Relaxed crystal structures

YHf2Co9 (R-3m), relaxed in r2SCAN:
{"group": "R-3m", "cell": {"a": 4.881, "c": 23.612}, "sites": [["Y", "3a", 0, 0, 0], ["Hf", "6c", 0, 0, 0.1417], ["Co", "3b", 0, 0, 0.5], ["Co", "6c", 0, 0, 0.3308], ["Co", "18h", 0.1673, 0.8327, 0.2487]]}

MgCoZn (P-4m2), relaxed in r2SCAN:
{"group": "P-4m2", "cell": {"a": 4.949, "c": 7.129}, "sites": [["Mg", "1d", 0, 0, 0.5], ["Mg", "1b", 0.5, 0.5, 0], ["Mg", "2g", 0, 0.5, 0.2331], ["Co", "4j", 0.2465, 0, 0.1176], ["Zn", "4k", 0.7516, 0.5, 0.632]]}
